Relaxed point defects in La3Ti2N6 (I4/mmm)

Each is one defect in a periodic cell, named by the atoms that it adds and removes. Nearby atoms may have rearranged, and its site needn't be the most stable one. Unless it was free, the lattice is the bulk crystal's, which may come from another functional.

One interstitial He atom (HeLa6N12Ti4), relaxed in r2SCAN with the lattice free:
23
Lattice="3.958 3.958 0 3.958 -3.958 0 -9.895 9.895 -10.2842" pbc="T T T"
He -3.993 7.95 -10.27
La -5.972 9.929 -10.27
La -2.014 9.929 -10.27
N -3.993 5.969 -8.53
N -5.974 7.95 -8.53
N -2.012 7.95 -8.53
N -3.993 9.931 -8.53
Ti -3.993 7.95 -8.101
Ti -0.035 7.95 -8.123
La -2.014 5.971 -6.521
La -2.014 9.929 -6.513
N -3.993 7.95 -6.218
N -0.035 7.95 -6.227
N 1.944 2.013 -4.038
N 1.944 5.971 -4.029
La -0.035 3.992 -3.735
La 3.923 3.992 -3.743
Ti 1.944 2.013 -2.156
Ti 1.944 5.971 -2.134
N 1.944 0.032 -1.726
N -0.037 2.013 -1.726
N 3.925 2.013 -1.726
N 1.944 3.994 -1.726
